Relaxed structures from a DFT study of N on O's site next to Si on Hf's site in HfO2 (P21/c); at a 4-fold site of O

They can include metastable forms, forms that only their symmetry keeps from distorting, and reference structures, such as a clean host or a free molecule. Many lattices were held, and may come from another functional. Learned potentials proposed many of the starting structures, and made any amorphous part.

A supercell with the defect (31 Hf, 1 N, 63 O and 1 Si atoms, charge -1), relaxed in r2SCAN:
96
Lattice="1.7293 0 -10.4475 9.3624 0 5.2101 -5.1136 -10.3633 0.0068" pbc="T T T"
O -1.318 -8.659 -9.658
Hf 0.4 -2.369 -9.373
Hf -2.492 -10.152 -8.932
O 4.333 -0.872 -8.662
O -0.817 -6.1 -8.599
O 1.049 -3.842 -7.953
O 1.029 -9.011 -7.927
O 1.528 -6.485 -7.664
O 1.554 -1.338 -7.736
O -1.743 -9.464 -7.033
O 3.374 -4.295 -7.045
Hf -0.019 -5.363 -6.749
Hf 5.066 -5.419 -6.747
Hf 5.09 -0.256 -6.74
Hf 2.189 -2.816 -6.295
Hf 7.302 -2.827 -6.326
Hf 2.067 -7.993 -6.218
O -1.494 -6.671 -6.052
O 3.832 -6.861 -5.999
O 3.894 -1.732 -6.025
O 0.711 -9.312 -5.374
O 5.73 -9.101 -5.359
O 5.728 -3.961 -5.348
O 0.622 -3.921 -5.347
O 6.208 -6.456 -5.135
O 6.226 -1.375 -5.095
O 1.126 -1.24 -5.109
N 0.715 -6.604 -4.988
Si -0.902 -7.136 -4.554
O -1.953 -8.465 -4.466
O 8.087 -3.529 -4.484
O 2.946 -8.675 -4.413
O 2.909 -3.498 -4.42
Hf 4.614 -7.553 -4.163
Hf 4.63 -2.413 -4.135
Hf -0.44 -2.348 -4.131
Hf -3.278 -10.101 -3.694
Hf 1.704 -10.136 -3.691
Hf 1.651 -5.064 -3.692
Hf 6.864 -4.969 -3.718
O -1.581 -6.09 -3.461
O 3.51 -0.834 -3.453
O 3.424 -6.069 -3.419
O 8.57 -0.915 -3.411
O 5.292 -9.045 -2.755
O 5.295 -3.876 -2.738
O 0.172 -3.811 -2.725
O 0.27 -9.093 -2.608
O 5.739 -6.527 -2.543
O 5.783 -1.373 -2.501
O 0.719 -1.281 -2.527
O 0.779 -6.365 -2.268
O 7.637 -4.233 -1.884
O -2.579 -9.457 -1.835
O 2.587 -9.454 -1.812
O 2.516 -4.276 -1.816
Hf 9.333 -0.236 -1.554
Hf -0.857 -5.418 -1.489
Hf 4.183 -5.392 -1.544
Hf 4.278 -0.166 -1.535
Hf 6.356 -8.003 -1.173
Hf 1.309 -7.994 -1.111
Hf 1.343 -2.791 -1.111
Hf 6.439 -2.806 -1.099
O -2.081 -6.882 -0.784
O 3.07 -6.921 -0.804
O 3.056 -1.702 -0.825
O 8.158 -1.708 -0.798
O -0.26 -9.092 -0.06
O 4.968 -9.105 -0.095
O -0.224 -3.931 -0.116
O 4.873 -3.916 -0.121
O 5.338 -6.428 0.112
O 0.237 -1.252 0.096
O 5.374 -1.236 0.11
O 0.213 -6.451 0.201
O 2.092 -8.662 0.789
O 2.077 -3.457 0.791
O 7.206 -3.481 0.776
Hf -1.332 -7.558 1.12
Hf 3.781 -7.544 1.081
Hf 3.79 -2.353 1.06
Hf 0.889 -4.953 1.528
Hf 5.989 -4.943 1.504
Hf 0.888 -10.114 1.55
O 2.604 -6.058 1.809
O 7.72 -0.875 1.804
O 4.466 -9.015 2.479
O 4.436 -3.844 2.48
O 4.926 -6.504 2.716
O 4.923 -1.334 2.717
O 1.638 -9.463 3.413
O 6.769 -4.324 3.354
Hf 8.456 -0.196 3.672
Hf 5.578 -7.98 4.126
O 7.291 -1.72 4.398

A supercell with the defect (31 Hf, 1 N, 63 O and 1 Si atoms, charge -1), relaxed in HSE06:
96
Lattice="1.7293 0 -10.4475 9.3624 0 5.2101 -5.1136 -10.3633 0.0068" pbc="T T T"
O -1.308 -8.673 -9.674
Hf 0.395 -2.37 -9.371
Hf -2.487 -10.152 -8.931
O -0.826 -6.113 -8.585
O 4.323 -0.887 -8.645
O 1.061 -3.845 -7.96
O 1.04 -9.01 -7.933
O 1.518 -6.484 -7.66
O 1.545 -1.337 -7.727
O 3.384 -4.282 -7.06
O -1.731 -9.45 -7.047
Hf -0.022 -5.361 -6.752
Hf 5.061 -5.422 -6.744
Hf 5.088 -0.258 -6.738
Hf 2.195 -2.818 -6.292
Hf 7.305 -2.828 -6.324
Hf 2.07 -7.994 -6.218
O 3.822 -6.846 -5.981
O -1.513 -6.64 -6.041
O 3.884 -1.717 -6.006
O 0.735 -9.323 -5.383
O 5.741 -9.101 -5.364
O 5.74 -3.963 -5.355
O 0.631 -3.921 -5.354
O 6.197 -6.461 -5.126
O 6.217 -1.384 -5.085
O 1.114 -1.245 -5.1
N 0.704 -6.603 -4.992
Si -0.911 -7.12 -4.557
O -1.941 -8.457 -4.481
O 8.096 -3.542 -4.499
O 2.954 -8.686 -4.428
O 2.919 -3.513 -4.436
Hf 4.608 -7.553 -4.159
Hf 4.626 -2.414 -4.134
Hf -0.447 -2.348 -4.132
Hf -3.283 -10.108 -3.687
Hf 1.713 -10.139 -3.689
Hf 1.65 -5.068 -3.689
Hf 6.869 -4.968 -3.718
O -1.586 -6.09 -3.453
O 3.412 -6.086 -3.4
O 8.564 -0.929 -3.394
O 3.5 -0.845 -3.437
O 5.307 -9.045 -2.759
O 5.303 -3.882 -2.746
O 0.182 -3.81 -2.733
O 0.287 -9.112 -2.599
O 5.726 -6.528 -2.534
O 5.77 -1.377 -2.494
O 0.709 -1.278 -2.519
O 0.772 -6.364 -2.262
O 7.648 -4.213 -1.904
O -2.571 -9.444 -1.85
O 2.608 -9.435 -1.832
O 2.523 -4.264 -1.832
Hf 9.331 -0.237 -1.553
Hf -0.861 -5.417 -1.488
Hf 4.177 -5.393 -1.544
Hf 4.275 -0.166 -1.534
Hf 6.366 -8.002 -1.172
Hf 1.316 -7.998 -1.111
Hf 1.349 -2.794 -1.109
Hf 6.444 -2.807 -1.101
O -2.089 -6.869 -0.772
O 3.059 -6.904 -0.784
O 3.045 -1.691 -0.809
O 8.147 -1.69 -0.782
O -0.25 -9.088 -0.064
O 4.986 -9.106 -0.098
O -0.214 -3.93 -0.123
O 4.884 -3.913 -0.129
O 5.323 -6.427 0.123
O 0.225 -1.254 0.105
O 5.361 -1.234 0.117
O 0.202 -6.449 0.206
O 2.104 -8.679 0.771
O 2.087 -3.474 0.774
O 7.212 -3.491 0.759
Hf -1.335 -7.557 1.118
Hf 3.777 -7.541 1.084
Hf 3.785 -2.352 1.059
Hf 0.894 -4.954 1.528
Hf 5.99 -4.938 1.503
Hf 0.893 -10.112 1.551
O 2.593 -6.075 1.828
O 7.711 -0.889 1.822
O 4.475 -9.015 2.475
O 4.446 -3.843 2.473
O 4.916 -6.502 2.726
O 4.913 -1.332 2.725
O 6.776 -4.311 3.34
O 1.647 -9.45 3.398
Hf 8.45 -0.197 3.676
Hf 5.581 -7.981 4.127
O 7.28 -1.706 4.417

A supercell with the defect (31 Hf, 1 N, 63 O and 1 Si atoms, charge -1), relaxed in PBEsol:
96
Lattice="1.7293 0 -10.4475 9.3624 0 5.2101 -5.1136 -10.3633 0.0068" pbc="T T T"
O -1.318 -8.654 -9.656
Hf 0.401 -2.363 -9.372
Hf -2.495 -10.147 -8.932
O 4.332 -0.869 -8.662
O -0.814 -6.092 -8.603
O 1.03 -9.01 -7.924
O 1.049 -3.84 -7.949
O 1.53 -6.487 -7.669
O 1.552 -1.339 -7.739
O -1.748 -9.471 -7.033
O 3.375 -4.297 -7.044
Hf -0.015 -5.368 -6.748
Hf 5.07 -5.422 -6.748
Hf 5.092 -0.258 -6.74
Hf 2.186 -2.819 -6.296
Hf 7.301 -2.832 -6.328
Hf 2.068 -7.995 -6.222
O -1.482 -6.692 -6.062
O 3.833 -6.864 -6.003
O 3.892 -1.732 -6.024
O 0.698 -9.298 -5.369
O 5.731 -9.101 -5.357
O 5.729 -3.959 -5.347
O 0.621 -3.921 -5.344
O 6.208 -6.454 -5.137
O 6.225 -1.365 -5.101
O 1.125 -1.238 -5.111
N 0.729 -6.596 -4.992
O -1.972 -8.476 -4.462
Si -0.888 -7.153 -4.549
O 8.085 -3.521 -4.479
O 2.945 -8.673 -4.415
O 2.911 -3.495 -4.42
Hf 4.616 -7.548 -4.164
Hf 4.633 -2.407 -4.136
Hf -0.438 -2.343 -4.131
Hf -3.281 -10.097 -3.694
Hf 1.701 -10.13 -3.691
Hf 1.652 -5.056 -3.693
Hf 6.862 -4.964 -3.718
O -1.581 -6.091 -3.459
O 3.427 -6.064 -3.421
O 8.567 -0.91 -3.413
O 3.508 -0.835 -3.449
O 5.287 -9.044 -2.756
O 5.296 -3.873 -2.736
O 0.172 -3.811 -2.722
O 0.264 -9.087 -2.61
O 5.741 -6.528 -2.546
O 5.784 -1.372 -2.505
O 0.717 -1.284 -2.528
O 0.783 -6.369 -2.274
O 7.634 -4.244 -1.877
O -2.579 -9.461 -1.831
O 2.584 -9.455 -1.814
O 2.517 -4.28 -1.814
Hf 9.332 -0.24 -1.554
Hf -0.853 -5.423 -1.49
Hf 4.187 -5.397 -1.544
Hf 4.28 -0.172 -1.534
Hf 6.351 -8.009 -1.174
Hf 1.307 -7.997 -1.109
Hf 1.341 -2.796 -1.11
Hf 6.436 -2.812 -1.099
O -2.079 -6.886 -0.785
O 3.071 -6.924 -0.807
O 3.056 -1.704 -0.825
O 8.157 -1.713 -0.8
O -0.259 -9.093 -0.058
O 4.959 -9.107 -0.093
O -0.224 -3.932 -0.113
O 4.874 -3.918 -0.119
O 5.341 -6.428 0.107
O 0.236 -1.251 0.094
O 5.374 -1.235 0.107
O 0.214 -6.449 0.196
O 2.092 -8.657 0.791
O 2.077 -3.454 0.792
O 7.206 -3.477 0.778
Hf -1.33 -7.552 1.12
Hf 3.785 -7.539 1.081
Hf 3.792 -2.349 1.061
Hf 0.886 -10.11 1.55
Hf 0.888 -4.948 1.527
Hf 5.991 -4.941 1.503
O 2.604 -6.054 1.807
O 7.719 -0.872 1.802
O 4.466 -9.014 2.481
O 4.437 -3.844 2.482
O 4.926 -6.506 2.713
O 4.923 -1.336 2.714
O 1.637 -9.467 3.415
O 6.77 -4.327 3.356
Hf 8.458 -0.201 3.672
Hf 5.576 -7.984 4.126
O 7.29 -1.723 4.397

A supercell with the defect (31 Hf, 1 N, 63 O and 1 Si atoms, charge -1), relaxed in RPBE:
96
Lattice="1.7293 0 -10.4475 9.3624 0 5.2101 -5.1136 -10.3633 0.0068" pbc="T T T"
O -1.342 -8.622 -9.625
Hf 0.401 -2.363 -9.376
Hf -2.497 -10.151 -8.933
O 4.356 -0.836 -8.695
O -0.791 -6.061 -8.634
O 1.012 -9.006 -7.913
O 1.032 -3.835 -7.943
O 1.544 -6.488 -7.672
O 1.564 -1.34 -7.749
O -1.774 -9.503 -7.007
O 3.352 -4.325 -7.015
Hf 5.072 -5.416 -6.755
Hf -0.012 -5.367 -6.742
Hf 5.092 -0.247 -6.74
Hf 2.183 -2.811 -6.298
Hf 7.302 -2.828 -6.332
Hf 2.059 -7.984 -6.215
O -1.429 -6.763 -6.09
O 3.914 -1.761 -6.061
O 3.851 -6.892 -6.038
O 0.641 -9.266 -5.35
O 5.715 -9.101 -5.353
O 5.714 -3.955 -5.343
O 0.61 -3.922 -5.337
O 6.222 -6.446 -5.147
O 6.24 -1.344 -5.113
O 1.14 -1.232 -5.122
N 0.752 -6.595 -4.987
Si -0.858 -7.188 -4.551
O 8.065 -3.494 -4.453
O 2.92 -8.646 -4.384
O -1.978 -8.48 -4.435
O 2.891 -3.462 -4.391
Hf 4.618 -7.551 -4.171
Hf 4.634 -2.409 -4.142
Hf -0.433 -2.346 -4.133
Hf -3.277 -10.098 -3.699
Hf 1.683 -10.123 -3.693
Hf 1.653 -5.06 -3.697
Hf 6.861 -4.968 -3.716
O -1.559 -6.093 -3.492
O 3.451 -6.031 -3.457
O 3.531 -0.809 -3.482
O 8.579 -0.879 -3.447
O 5.265 -9.042 -2.751
O 5.284 -3.865 -2.73
O 0.157 -3.811 -2.716
O 0.231 -9.049 -2.628
O 5.76 -6.531 -2.555
O 5.799 -1.365 -2.512
O 0.733 -1.288 -2.538
O 0.791 -6.377 -2.288
O -2.601 -9.489 -1.803
O 2.541 -9.495 -1.777
O 2.501 -4.304 -1.782
O 7.609 -4.283 -1.838
Hf 9.327 -0.236 -1.559
Hf -0.849 -5.425 -1.497
Hf 4.19 -5.394 -1.547
Hf 4.28 -0.165 -1.538
Hf 6.345 -8.011 -1.171
Hf 1.299 -7.99 -1.109
Hf 1.339 -2.79 -1.112
Hf 6.432 -2.807 -1.097
O 3.078 -1.729 -0.857
O 3.096 -6.959 -0.843
O -2.061 -6.912 -0.812
O 8.18 -1.747 -0.833
O -0.276 -9.099 -0.054
O 4.937 -9.109 -0.088
O -0.239 -3.936 -0.109
O 4.861 -3.926 -0.111
O 5.365 -6.431 0.095
O 0.25 -1.245 0.083
O 5.391 -1.234 0.101
O 0.229 -6.451 0.188
O 2.067 -8.624 0.825
O 7.191 -3.454 0.808
O 2.055 -3.42 0.823
Hf -1.33 -7.554 1.12
Hf 3.785 -7.545 1.076
Hf 3.795 -2.353 1.06
Hf 5.999 -4.954 1.503
Hf 0.884 -4.949 1.528
Hf 0.883 -10.114 1.552
O 2.626 -6.021 1.77
O 7.738 -0.841 1.767
O 4.45 -9.012 2.486
O 4.426 -3.845 2.486
O 4.941 -6.511 2.702
O 4.936 -1.339 2.707
O 1.612 -9.495 3.448
O 6.755 -4.355 3.379
Hf 8.459 -0.194 3.667
Hf 5.575 -7.98 4.125
O 7.314 -1.753 4.36
